Relaxed structures from a DFT study of these cases:
- W on In's site with added H near the interface of amorphous Al2O3 on bixbyite In2O3(001)
- W on In's site near the interface of amorphous Al2O3 on bixbyite In2O3(001)

They can include metastable forms and reference structures, such as a clean host or a free molecule. Learned potentials proposed many of the starting structures, and made any amorphous part.

A periodic cell (Al44HIn47O138W, charge +1, net moment 1 μB), relaxed in HSE06:
231
Lattice="10.1571 0 0 0 10.1571 0 0 0 26.5713" pbc="T T T"
O 9.581 3.223 0.002
O 6.437 3.985 0.181
O 1.943 4.504 0.268
O 3.854 9.493 0.372
In 2.672 7.781 0.945
In 7.864 2.687 1.117
In 0.075 4.957 1.075
In 7.601 7.755 1.142
In 0.203 9.84 1.074
In 5.279 0.578 1.25
In 2.7 2.791 1.24
In 5.342 5.432 1.256
O 9.304 1.24 2.114
O 1.184 6.429 2.147
O 6.302 9.094 2.13
O 4.181 4.052 2.248
O 3.994 6.797 2.329
O 1.696 9.173 2.441
O 8.735 4.126 2.49
O 6.783 6.338 2.528
O 9.06 8.665 2.484
O 3.649 1.347 2.567
O 6.485 1.732 2.636
O 1.367 3.624 2.696
In 7.811 0.128 3.315
In 2.639 5.245 3.309
In 0.477 7.763 3.643
In 5.497 7.763 3.644
In 9.967 2.668 3.683
In 4.903 2.689 3.759
In 2.63 0.17 4
In 7.776 5.203 4.054
O 9.11 6.795 4.793
O 3.982 8.738 4.756
O 6.76 9.19 4.844
O 8.726 1.264 4.882
O 1.325 1.694 4.861
O 6.433 3.661 4.855
O 3.646 4.148 4.921
O 1.73 6.366 4.883
O 6.311 6.44 5.226
O 4.09 1.356 5.293
O 9.194 4.024 5.275
O 1.208 9.106 5.266
In 7.769 7.769 6.146
In 2.669 2.716 6.227
In 5.21 4.909 6.232
In 0.164 5.578 6.209
In 2.678 7.78 6.215
In 5.214 9.977 6.16
In 0.11 0.496 6.252
In 7.782 2.674 6.251
O 6.364 1.273 7.246
O 1.259 4.052 7.217
O 4.116 6.465 7.213
O 9.008 9.207 7.276
O 8.742 6.384 7.536
O 1.702 1.286 7.596
O 6.8 4.122 7.554
O 1.338 6.834 7.641
O 6.526 8.781 7.603
O 3.703 9.217 7.554
O 9.064 1.645 7.693
O 4.023 3.674 7.678
In 2.687 5.258 8.431
W 7.572 0.085 8.527
In 9.943 7.794 8.737
In 0.469 2.705 8.763
In 5.587 2.765 8.778
In 4.866 7.837 8.778
In 2.677 0.18 9.097
In 7.773 5.277 9.076
H 6.284 9.724 9.552
O 7.246 1.548 9.652
O 6.405 6.848 9.814
O 4.135 1.709 9.947
O 9.155 3.759 9.86
O 1.26 8.796 9.881
O 8.642 9.29 9.867
O 1.732 4.138 9.974
O 3.625 6.406 9.961
O 6.381 4.1 10.305
O 9.181 6.506 10.317
O 3.977 9.145 10.349
O 1.297 1.392 10.354
In 2.704 2.721 11.331
In 7.83 2.801 11.3
In 0.161 4.927 11.288
In 5.234 5.629 11.279
In 2.626 7.805 11.306
In 7.693 7.808 11.278
In 0.142 10.053 11.316
In 5.068 0.46 11.424
O 4.15 4.046 12.165
O 6.267 9.138 12.239
O 9.179 1.41 12.371
O 1.221 6.453 12.357
O 6.4 1.794 12.501
O 8.78 4.171 12.634
O 6.789 6.377 12.59
O 9.081 8.813 12.571
O 1.368 3.679 12.732
O 4.014 6.878 12.678
O 1.667 9.215 12.655
O 3.605 1.315 12.845
In 7.661 0.152 13.424
In 2.735 5.284 13.404
In 4.935 2.745 13.836
In 0.365 7.791 13.783
In 10.021 2.758 13.921
In 5.507 7.733 13.945
In 7.872 5.329 14.153
In 2.548 0.063 14.306
O 3.818 4.23 14.805
O 8.909 7.011 14.835
O 6.988 8.954 14.859
O 4.172 9.059 14.962
O 5.823 1.233 15.142
O 1.057 1.425 15.074
O 6.713 3.565 15.06
O 8.675 1.126 15.182
O 6.112 6.129 15.237
O 9.335 4.171 15.32
O 2.172 6.283 15.259
O 1.086 8.926 15.412
Al 7.256 2.001 15.78
Al 8.002 8.083 15.947
Al 4.796 0.141 16.062
Al 10.137 0.18 16.089
O 3.352 1.164 16.223
Al 6.034 4.728 16.253
Al 3.062 4.909 16.289
O 1.595 3.859 16.4
Al 1.927 2.086 16.723
Al 0.046 4.755 16.721
Al 1.676 7.251 16.694
O 9.138 9.066 16.917
O 4.635 4.085 17.115
O 0.099 6.487 17.174
O 7.066 7.595 17.346
O 7.465 4.866 17.386
O 0.649 1.067 17.524
O 7.293 2.062 17.542
O 5.588 9.899 17.559
O 2.846 6.092 17.651
O 1.461 8.478 18.014
O 9.763 3.922 18.311
Al 7.996 3.462 18.417
Al 7.594 6.315 18.396
Al 9.859 8.145 18.358
O 2.457 2.776 18.454
Al 4.176 3.201 18.565
Al 5.858 8.293 18.569
Al 6.505 0.813 18.713
O 4.144 7.993 18.958
Al 0.764 0.705 19.27
Al 2.602 8.707 19.343
O 5.007 1.806 19.374
Al 1.102 3.585 19.351
Al 3.37 6.217 19.404
O 6.212 6.59 19.39
O 8.904 6.955 19.44
O 6.819 9.408 19.586
O 9.743 9.54 19.599
O 6.933 3.907 19.719
O 4.294 4.563 19.659
O 2.461 0.257 19.758
O 7.715 1.448 20.028
O 0.306 2.191 20.163
O 1.888 4.872 20.255
O 2.122 7.321 20.301
Al 5.948 5.316 20.596
Al 8.239 9.837 20.651
Al 3.935 1.014 20.777
Al 6.495 2.57 20.918
O 4.295 6.268 21.208
Al 8.572 6.787 21.249
Al 3.695 4.24 21.419
O 3.103 2.477 21.512
Al 9.273 2.27 21.563
Al 1.673 6.163 21.637
O 5.539 1.232 21.735
O 7.315 5.681 21.731
O 5.456 3.95 21.789
O 7.901 8.376 21.791
O 3.742 9.505 21.781
O 9.182 0.539 22.01
O 10.062 6.123 21.995
O 7.765 2.948 22.106
Al 3.993 7.723 22.193
O 0.155 3.396 22.498
O 2.502 4.675 22.692
Al 1.831 2.865 22.817
O 2.409 7.351 22.864
O 1.498 0.982 22.957
Al 6.947 4.243 23.084
Al 2.943 0.008 23.209
Al 6.946 8.309 23.335
Al 0.009 0.089 23.404
Al 9.973 4.964 23.395
Al 5.733 1.2 23.48
O 5.229 7.737 23.485
O 0.126 8.587 23.967
O 6.903 10.033 23.981
O 4.115 0.932 24.134
O 6.168 2.738 24.176
O 8.445 4.697 24.162
O 6.135 5.394 24.181
O 7.959 7.413 24.44
Al 1.769 7.71 24.537
O 1.648 3.162 24.6
O 0.869 5.885 24.562
O 2.51 9.357 24.662
O 9.491 1.062 24.785
Al 4.837 6.361 24.894
Al 2.326 4.871 25.156
Al 7.509 5.838 25.236
O 4.109 4.596 25.311
Al 7.926 0.356 25.378
Al 9.463 7.798 25.403
O 3.144 6.823 25.465
Al 0.466 2.262 25.577
Al 5.263 3.274 25.582
Al 3.225 0.482 25.756
O 6.034 6.727 26.297
O 0.885 8.096 26.346
O 8.62 9.161 26.326
O 4.211 2.012 26.446
O 1.584 1.181 26.541
O 6.948 1.159 26.537
O 8.797 6.356 26.542

A periodic cell (Al44HIn47O138W, charge +3, net moment 1 μB), relaxed in HSE06:
231
Lattice="10.1571 0 0 0 10.1571 0 0 0 26.5713" pbc="T T T"
O 1.581 1.076 0.008
O 9.593 3.154 0.024
O 6.521 3.942 0.211
O 1.963 4.515 0.2
O 3.88 9.421 0.359
In 2.672 7.719 0.896
In 0.099 4.938 0.995
In 7.604 7.715 1.143
In 0.219 9.793 1.084
In 7.89 2.646 1.156
In 2.721 2.795 1.171
In 5.313 5.382 1.175
In 5.285 0.526 1.263
O 1.191 6.387 2.129
O 9.32 1.197 2.158
O 4.193 4.018 2.235
O 6.323 9.064 2.184
O 3.996 6.763 2.3
O 1.72 9.121 2.432
O 8.786 4.111 2.494
O 6.762 6.299 2.514
O 9.066 8.626 2.504
O 3.672 1.321 2.55
O 6.508 1.685 2.679
O 1.413 3.585 2.664
In 7.832 0.092 3.338
In 2.653 5.218 3.268
In 10.008 2.662 3.648
In 0.511 7.719 3.615
In 5.495 7.711 3.627
In 4.905 2.675 3.727
In 2.671 0.136 3.949
In 7.803 5.205 4.007
O 1.361 1.678 4.832
O 6.428 3.694 4.809
O 9.141 6.767 4.788
O 4.035 8.725 4.766
O 8.765 1.251 4.929
O 3.658 4.147 4.917
O 1.764 6.333 4.879
O 6.796 9.185 4.943
O 1.288 9.069 5.231
O 4.099 1.357 5.297
O 9.21 3.998 5.28
O 6.339 6.455 5.25
In 7.747 2.691 6.146
In 7.816 7.759 6.132
In 0.194 0.45 6.161
In 2.675 2.72 6.195
In 5.217 4.913 6.205
In 0.19 5.56 6.183
In 2.727 7.752 6.191
In 5.228 10.001 6.158
O 6.42 1.311 7.195
O 1.258 4.03 7.229
O 4.165 6.473 7.245
O 9.131 9.175 7.177
O 6.817 4.091 7.534
O 8.739 6.399 7.531
O 1.652 1.274 7.585
O 1.374 6.808 7.626
O 3.761 9.216 7.577
O 4.023 3.679 7.666
O 9.003 1.546 7.819
O 6.585 8.974 7.89
W 7.794 0.185 8.383
In 2.711 5.262 8.43
In 5.573 2.736 8.742
In 9.994 7.786 8.7
In 0.522 2.713 8.786
In 4.88 7.822 8.827
In 7.77 5.244 9.037
In 2.681 0.181 9.085
O 6.951 1.268 9.752
O 9.126 3.682 9.849
O 8.723 9.337 9.762
O 4.044 1.775 9.932
O 6.441 6.819 9.852
O 1.311 8.793 9.855
O 1.722 4.165 9.977
O 3.647 6.416 9.991
O 6.368 4.065 10.295
O 9.219 6.449 10.265
O 1.295 1.401 10.361
O 4.057 9.191 10.385
H 7.105 9.927 10.943
In 2.663 2.777 11.348
In 7.783 2.766 11.283
In 0.152 4.913 11.291
In 5.233 5.622 11.309
In 7.83 7.624 11.333
In 2.643 7.826 11.318
In 0.191 10.029 11.323
In 4.958 0.617 11.444
O 6.642 9.437 11.651
O 4.125 4.082 12.224
O 9.172 1.413 12.341
O 1.217 6.466 12.302
O 6.366 1.805 12.552
O 8.724 4.188 12.627
O 9.131 8.759 12.55
O 1.725 9.243 12.62
O 1.337 3.721 12.747
O 6.729 6.431 12.665
O 4.007 6.9 12.724
O 3.553 1.392 12.884
In 7.747 0.16 13.395
In 2.657 5.339 13.468
In 4.908 2.815 13.868
In 9.969 2.827 13.919
In 0.441 7.749 13.875
In 7.858 5.346 14.199
In 5.313 7.61 14.187
In 2.434 0.166 14.324
O 6.914 8.908 14.669
O 3.803 4.343 14.863
O 8.874 7.031 14.856
O 4.081 9.112 15.002
O 5.733 1.28 15.145
O 0.99 1.627 15.134
O 6.695 3.575 15.065
O 1.92 6.573 15.107
O 8.593 1.138 15.162
O 0.871 9.24 15.231
O 6.066 6.078 15.334
O 9.312 4.205 15.359
Al 7.186 1.999 15.786
Al 7.951 8.144 15.879
Al 4.69 0.229 16.071
Al 10.031 0.287 16.09
O 3.256 1.226 16.253
Al 6.058 4.665 16.334
O 1.591 3.951 16.454
Al 3.179 4.731 16.453
Al 1.828 2.14 16.774
Al 10.15 4.746 16.8
Al 1.72 7.111 16.787
O 9.058 9.105 16.892
O 4.676 3.947 17.19
O 0.121 6.458 17.264
O 7.002 7.625 17.273
O 7.501 4.852 17.409
O 7.287 2.092 17.535
O 5.628 9.988 17.473
O 0.558 1.115 17.562
O 3.054 6.121 17.554
O 1.43 8.496 17.886
Al 9.803 8.159 18.296
O 9.77 3.921 18.404
Al 7.463 6.333 18.358
Al 5.853 8.427 18.43
O 2.403 2.834 18.506
Al 8.005 3.439 18.486
Al 6.5 0.855 18.704
Al 4.14 3.163 18.687
O 4.16 8.181 18.835
O 5.931 6.47 19.181
Al 2.558 8.733 19.222
Al 0.712 0.713 19.304
Al 3.829 6.405 19.329
O 4.962 1.744 19.386
O 8.75 6.999 19.391
Al 1.087 3.578 19.515
O 6.816 9.412 19.528
O 9.727 9.509 19.592
O 2.405 0.239 19.742
O 6.851 3.885 19.707
O 4.197 4.566 19.729
O 7.684 1.456 19.995
O 2.204 7.225 20.051
O 0.272 2.167 20.235
O 1.824 4.714 20.644
Al 5.908 5.276 20.608
Al 8.21 9.862 20.643
Al 3.937 0.967 20.803
Al 6.509 2.558 20.95
O 4.411 6.386 21.165
Al 8.506 6.837 21.217
Al 1.566 6.322 21.423
O 3.091 2.404 21.519
Al 3.631 4.183 21.52
O 5.564 1.208 21.749
Al 9.344 2.281 21.693
O 7.277 5.713 21.654
O 5.448 3.931 21.802
O 7.844 8.411 21.776
O 3.735 9.49 21.775
O 10.012 6.186 21.92
O 9.157 0.534 22.025
O 7.805 2.981 22.091
Al 4.023 7.73 22.224
O 0.24 3.403 22.595
O 2.375 7.297 22.721
Al 1.912 2.792 22.95
O 1.473 0.93 22.959
Al 6.926 4.221 23.099
O 2.834 4.431 23.093
Al 2.928 10.141 23.205
Al 10.149 0.039 23.408
Al 9.97 5.002 23.351
Al 6.932 8.324 23.35
Al 5.717 1.183 23.501
O 5.226 7.753 23.523
O 0.135 8.535 23.943
O 6.889 10.029 24.008
O 4.089 0.914 24.13
O 8.441 4.72 24.113
O 6.175 2.724 24.184
O 6.129 5.396 24.161
O 7.967 7.418 24.423
O 0.909 5.842 24.483
Al 1.767 7.622 24.464
O 2.533 9.271 24.626
O 1.704 2.993 24.716
O 9.481 1.004 24.795
Al 4.867 6.36 24.914
Al 2.434 4.767 25.034
Al 7.52 5.842 25.212
Al 7.917 0.324 25.404
O 3.16 6.769 25.354
Al 9.472 7.783 25.402
Al 0.462 2.166 25.62
O 4.231 4.601 25.576
Al 5.332 3.212 25.651
Al 3.224 0.409 25.755
O 6.081 6.732 26.293
O 0.894 8.047 26.33
O 8.626 9.13 26.346
O 4.236 1.943 26.453
O 8.816 6.332 26.516
O 6.945 1.131 26.565

A periodic cell (Al44HIn47O138W, net moment 2 μB), relaxed in HSE06:
231
Lattice="10.1571 0 0 0 10.1571 0 0 0 26.5713" pbc="T T T"
O 9.571 3.22 0.001
O 6.43 3.981 0.178
O 1.934 4.489 0.261
O 3.846 9.488 0.367
In 2.664 7.777 0.955
In 7.856 2.682 1.124
In 0.074 4.942 1.094
In 7.605 7.748 1.146
In 0.199 9.835 1.081
In 2.695 2.786 1.25
In 5.273 0.571 1.251
In 5.342 5.428 1.264
O 9.3 1.238 2.115
O 1.184 6.426 2.145
O 6.298 9.085 2.104
O 4.176 4.045 2.246
O 3.993 6.79 2.324
O 1.694 9.168 2.436
O 8.726 4.118 2.493
O 6.787 6.331 2.521
O 9.065 8.659 2.474
O 3.64 1.339 2.564
O 6.478 1.727 2.63
O 1.352 3.625 2.694
In 7.811 0.124 3.317
In 2.636 5.241 3.323
In 5.5 7.763 3.646
In 9.961 2.665 3.707
In 0.472 7.756 3.655
In 4.895 2.68 3.769
In 2.623 0.163 4.013
In 7.767 5.192 4.067
O 3.973 8.728 4.745
O 9.102 6.783 4.787
O 6.767 9.178 4.798
O 8.723 1.259 4.891
O 1.317 1.689 4.867
O 6.425 3.647 4.856
O 3.638 4.137 4.917
O 1.721 6.362 4.885
O 6.301 6.422 5.206
O 4.077 1.345 5.287
O 9.184 4.013 5.283
O 1.2 9.104 5.256
In 2.662 2.707 6.242
In 5.203 4.908 6.241
In 0.153 5.574 6.228
In 2.67 7.78 6.23
In 7.76 7.761 6.15
In 5.211 9.966 6.162
In 0.092 0.482 6.277
In 7.764 2.657 6.276
O 1.254 4.046 7.222
O 4.105 6.461 7.208
O 6.337 1.281 7.252
O 9.021 9.168 7.267
O 8.739 6.371 7.535
O 6.434 8.742 7.489
O 3.659 9.218 7.549
O 1.683 1.28 7.596
O 6.795 4.131 7.552
O 1.329 6.826 7.644
O 9.031 1.638 7.736
O 4.017 3.678 7.672
In 2.688 5.266 8.445
W 7.553 0.055 8.505
In 0.467 2.695 8.774
In 5.584 2.764 8.782
In 9.947 7.808 8.756
In 4.893 7.862 8.77
In 2.679 0.18 9.11
In 7.777 5.277 9.082
H 6.389 9.468 9.567
O 6.965 1.446 9.842
O 6.423 6.841 9.809
O 4.076 1.74 9.927
O 9.143 3.731 9.861
O 1.319 8.78 9.883
O 8.76 9.295 9.91
O 1.728 4.142 9.98
O 3.646 6.42 9.959
O 6.385 4.115 10.309
O 9.193 6.487 10.318
O 4.03 9.177 10.345
O 1.285 1.394 10.358
In 7.71 7.854 11.238
In 5.236 0.53 11.273
In 2.708 2.707 11.343
In 7.821 2.783 11.29
In 0.164 4.927 11.288
In 5.253 5.644 11.275
In 2.668 7.837 11.304
In 0.133 10.043 11.3
O 4.152 4.065 12.162
O 6.295 9.171 12.236
O 9.193 1.416 12.385
O 1.24 6.458 12.352
O 6.428 1.828 12.576
O 8.782 4.173 12.63
O 6.808 6.413 12.583
O 9.088 8.813 12.607
O 1.376 3.682 12.741
O 4.031 6.896 12.682
O 1.672 9.22 12.659
O 3.634 1.327 12.832
In 7.682 0.162 13.429
In 2.751 5.292 13.387
In 4.934 2.744 13.832
In 0.379 7.79 13.774
In 10.021 2.761 13.913
In 5.529 7.767 13.919
In 7.879 5.344 14.134
In 2.578 0.081 14.27
O 3.842 4.257 14.807
O 8.924 7.011 14.85
O 6.993 8.975 14.873
O 4.177 9.067 14.974
O 1.071 1.419 15.071
O 6.729 3.581 15.068
O 8.688 1.136 15.2
O 5.819 1.256 15.182
O 6.129 6.157 15.234
O 9.349 4.183 15.319
O 2.162 6.282 15.253
O 1.112 8.909 15.428
Al 7.264 2.016 15.783
Al 8.005 8.086 15.943
Al 4.796 0.15 16.073
Al 10.151 0.179 16.083
O 3.358 1.173 16.243
Al 6.03 4.746 16.234
Al 3.064 4.931 16.28
O 1.608 3.868 16.409
Al 1.93 2.09 16.715
Al 0.063 4.776 16.711
Al 1.676 7.297 16.66
O 9.148 9.068 16.915
O 4.641 4.102 17.117
O 0.114 6.506 17.184
O 7.46 4.883 17.385
O 7.069 7.613 17.353
O 0.651 1.074 17.522
O 7.306 2.069 17.552
O 2.856 6.12 17.639
O 5.583 9.907 17.575
O 1.468 8.496 18.019
O 9.767 3.94 18.305
Al 9.869 8.139 18.35
Al 7.999 3.485 18.403
Al 7.591 6.327 18.394
O 2.461 2.777 18.459
Al 4.179 3.207 18.554
Al 5.86 8.305 18.571
Al 6.516 0.821 18.713
O 4.149 8.001 18.974
Al 0.767 0.705 19.261
Al 1.101 3.587 19.34
Al 2.604 8.713 19.347
O 5.018 1.82 19.38
Al 3.371 6.225 19.391
O 6.213 6.597 19.395
O 8.904 6.957 19.44
O 6.824 9.414 19.591
O 9.746 9.539 19.599
O 6.941 3.91 19.72
O 4.294 4.569 19.653
O 2.464 0.263 19.762
O 7.722 1.447 20.044
O 0.304 2.192 20.152
O 1.887 4.873 20.248
O 2.122 7.323 20.3
Al 5.947 5.316 20.59
Al 8.245 9.834 20.651
Al 3.934 1.02 20.774
Al 6.488 2.57 20.913
O 4.291 6.266 21.209
Al 8.569 6.785 21.245
Al 3.688 4.246 21.409
Al 9.258 2.265 21.544
O 3.1 2.48 21.509
Al 1.671 6.163 21.632
O 5.533 1.232 21.736
O 7.312 5.68 21.73
O 5.45 3.95 21.783
O 7.901 8.373 21.791
O 3.741 9.504 21.78
O 9.184 0.537 22.009
O 10.059 6.121 21.991
O 7.756 2.945 22.108
Al 3.989 7.722 22.191
O 0.144 3.392 22.483
O 2.493 4.676 22.683
Al 1.821 2.865 22.806
O 2.405 7.351 22.862
O 1.498 0.981 22.953
Al 6.942 4.241 23.081
Al 2.942 0.007 23.207
Al 6.943 8.307 23.333
Al 0.009 0.09 23.403
Al 9.969 4.958 23.39
Al 5.731 1.199 23.479
O 5.226 7.737 23.481
O 0.122 8.587 23.964
O 6.902 10.032 23.978
O 4.113 0.928 24.134
O 6.161 2.738 24.174
O 8.441 4.696 24.158
O 6.131 5.393 24.174
O 7.955 7.41 24.438
Al 1.766 7.707 24.538
O 1.634 3.163 24.588
O 0.864 5.882 24.555
O 2.506 9.355 24.658
O 9.488 1.064 24.782
Al 4.832 6.351 24.894
Al 2.318 4.868 25.154
Al 7.503 5.835 25.236
O 4.101 4.587 25.297
Al 7.925 0.355 25.378
Al 9.46 7.795 25.402
O 3.139 6.814 25.46
Al 0.461 2.264 25.579
Al 5.256 3.268 25.584
Al 3.218 0.48 25.756
O 6.027 6.716 26.29
O 0.885 8.088 26.337
O 8.62 9.16 26.32
O 4.204 2.007 26.444
O 1.579 1.18 26.535
O 6.941 1.161 26.529
O 8.794 6.353 26.538

A periodic cell (Al44HIn47O138W, charge +2, net moment 2 μB), relaxed in HSE06:
231
Lattice="10.1571 0 0 0 10.1571 0 0 0 26.5713" pbc="T T T"
O 1.578 1.089 0.004
O 9.586 3.171 0.014
O 6.511 3.958 0.201
O 1.957 4.51 0.2
O 3.871 9.434 0.358
In 2.668 7.731 0.915
In 0.099 4.94 1.014
In 7.605 7.723 1.144
In 0.216 9.802 1.087
In 7.884 2.658 1.151
In 2.719 2.8 1.187
In 5.32 5.394 1.197
In 5.279 0.536 1.26
O 9.315 1.209 2.134
O 1.188 6.401 2.132
O 4.192 4.023 2.238
O 6.317 9.07 2.154
O 3.997 6.77 2.306
O 1.716 9.13 2.433
O 8.774 4.121 2.489
O 6.767 6.309 2.514
O 9.068 8.634 2.489
O 3.664 1.327 2.553
O 6.5 1.697 2.658
O 1.399 3.602 2.662
In 7.827 0.1 3.329
In 2.65 5.227 3.282
In 0.495 7.732 3.63
In 5.502 7.732 3.635
In 4.909 2.674 3.741
In 9.998 2.667 3.653
In 2.666 0.143 3.969
In 7.798 5.215 4.023
O 1.355 1.689 4.833
O 6.434 3.687 4.816
O 9.12 6.79 4.803
O 4.022 8.726 4.765
O 8.759 1.262 4.891
O 3.653 4.144 4.912
O 1.751 6.344 4.878
O 6.785 9.183 4.888
O 6.325 6.449 5.239
O 1.265 9.088 5.23
O 4.105 1.349 5.3
O 9.212 4.016 5.266
In 0.163 0.473 6.18
In 2.677 2.716 6.203
In 7.768 2.697 6.174
In 5.213 4.913 6.208
In 0.175 5.575 6.191
In 2.707 7.767 6.197
In 7.769 7.77 6.171
In 5.241 9.984 6.178
O 6.413 1.32 7.204
O 1.256 4.041 7.221
O 4.146 6.471 7.232
O 9.122 9.174 7.193
O 6.8 4.115 7.535
O 8.746 6.382 7.544
O 1.664 1.283 7.579
O 1.362 6.818 7.629
O 3.714 9.214 7.568
O 9.008 1.626 7.723
O 4.019 3.684 7.663
O 6.541 8.878 7.736
W 7.777 0.183 8.376
In 2.7 5.267 8.425
In 5.579 2.731 8.73
In 9.973 7.795 8.705
In 0.49 2.712 8.754
In 4.894 7.832 8.786
In 7.772 5.239 9.04
In 2.667 0.178 9.075
O 6.887 1.264 9.824
O 6.439 6.817 9.846
O 8.697 9.29 9.83
O 4.008 1.787 9.897
O 9.121 3.683 9.855
O 1.311 8.785 9.863
O 1.708 4.172 9.974
O 3.642 6.429 9.981
O 1.264 1.399 10.343
O 6.368 4.068 10.292
O 9.235 6.439 10.289
O 4.068 9.199 10.366
H 7.11 9.899 10.978
In 2.653 2.759 11.321
In 7.78 2.752 11.265
In 0.15 4.902 11.299
In 5.236 5.623 11.282
In 7.827 7.639 11.302
In 2.655 7.84 11.306
In 0.143 10.031 11.281
In 5.008 0.652 11.361
O 6.627 9.428 11.69
O 4.122 4.072 12.178
O 9.164 1.406 12.353
O 1.22 6.46 12.382
O 6.373 1.814 12.569
O 8.727 4.17 12.63
O 9.102 8.778 12.565
O 1.69 9.24 12.614
O 1.339 3.698 12.738
O 6.736 6.434 12.658
O 4.007 6.899 12.71
O 3.574 1.363 12.847
In 7.713 0.176 13.413
In 2.703 5.294 13.429
In 0.382 7.802 13.805
In 4.914 2.772 13.857
In 9.98 2.794 13.915
In 7.862 5.323 14.188
In 5.342 7.598 14.153
In 2.477 0.135 14.295
O 6.936 8.884 14.681
O 3.813 4.252 14.82
O 8.905 7.005 14.854
O 4.113 9.096 14.985
O 5.781 1.243 15.146
O 1.016 1.548 15.104
O 6.709 3.56 15.074
O 8.626 1.116 15.175
O 6.076 6.072 15.322
O 2.23 6.332 15.318
O 0.972 9.113 15.284
O 9.327 4.182 15.352
Al 7.218 1.992 15.79
Al 7.969 8.118 15.883
Al 4.72 0.203 16.068
Al 10.091 0.238 16.077
O 3.288 1.205 16.242
Al 6.041 4.658 16.321
Al 3.107 4.892 16.329
O 1.601 3.916 16.45
Al 1.871 2.134 16.764
Al 0.02 4.731 16.784
Al 1.749 7.119 16.845
O 9.089 9.084 16.879
O 4.629 4.023 17.158
O 0.134 6.456 17.235
O 7.024 7.619 17.286
O 7.49 4.849 17.402
O 0.593 1.095 17.541
O 7.289 2.085 17.541
O 5.621 9.961 17.493
O 3.008 6.097 17.695
O 1.435 8.496 17.941
Al 9.81 8.163 18.31
O 9.77 3.926 18.393
Al 7.486 6.322 18.363
O 2.401 2.81 18.518
Al 8.006 3.445 18.475
Al 5.858 8.395 18.467
Al 4.128 3.204 18.64
Al 6.488 0.852 18.708
O 4.161 8.168 18.886
O 5.98 6.502 19.22
Al 0.722 0.724 19.291
Al 2.566 8.74 19.276
O 4.961 1.778 19.37
Al 3.767 6.388 19.368
O 8.779 6.992 19.396
Al 1.091 3.585 19.499
O 6.818 9.415 19.541
O 9.723 9.528 19.587
O 6.875 3.901 19.714
O 4.219 4.565 19.738
O 2.41 0.256 19.756
O 7.679 1.46 20
O 2.187 7.256 20.125
O 0.267 2.176 20.224
O 1.828 4.728 20.622
Al 5.915 5.287 20.609
Al 8.212 9.869 20.645
Al 3.933 0.99 20.79
Al 6.506 2.568 20.943
O 4.396 6.374 21.183
Al 8.513 6.835 21.224
O 3.091 2.416 21.528
Al 3.641 4.19 21.516
Al 1.572 6.308 21.471
O 5.556 1.218 21.74
Al 9.335 2.285 21.679
O 7.28 5.716 21.67
O 5.454 3.938 21.806
O 7.853 8.412 21.778
O 3.732 9.495 21.774
O 10.011 6.18 21.942
O 9.157 0.54 22.025
O 7.8 2.981 22.095
Al 4.014 7.734 22.229
O 0.23 3.408 22.586
O 2.379 7.302 22.759
Al 1.902 2.803 22.937
O 1.472 0.938 22.953
Al 6.923 4.226 23.1
O 2.804 4.459 23.068
Al 2.927 10.151 23.202
Al 6.932 8.325 23.348
Al 10.149 0.048 23.409
Al 9.962 4.998 23.367
Al 5.716 1.19 23.493
O 5.224 7.759 23.522
O 0.129 8.544 23.945
O 6.89 10.035 23.999
O 4.091 0.92 24.127
O 8.433 4.715 24.125
O 6.169 2.73 24.18
O 6.125 5.403 24.16
O 7.963 7.417 24.423
O 0.903 5.843 24.495
Al 1.766 7.639 24.491
O 2.524 9.292 24.628
O 1.697 3.004 24.703
O 9.48 1.017 24.792
Al 4.858 6.358 24.92
Al 2.421 4.772 25.037
Al 7.511 5.843 25.221
Al 7.915 0.335 25.399
O 3.159 6.785 25.376
Al 9.465 7.788 25.402
O 4.214 4.601 25.544
Al 0.46 2.179 25.621
Al 5.322 3.221 25.645
Al 3.219 0.424 25.756
O 6.073 6.73 26.293
O 0.894 8.051 26.322
O 8.623 9.14 26.337
O 4.228 1.955 26.45
O 6.937 1.148 26.549
O 8.812 6.34 26.516
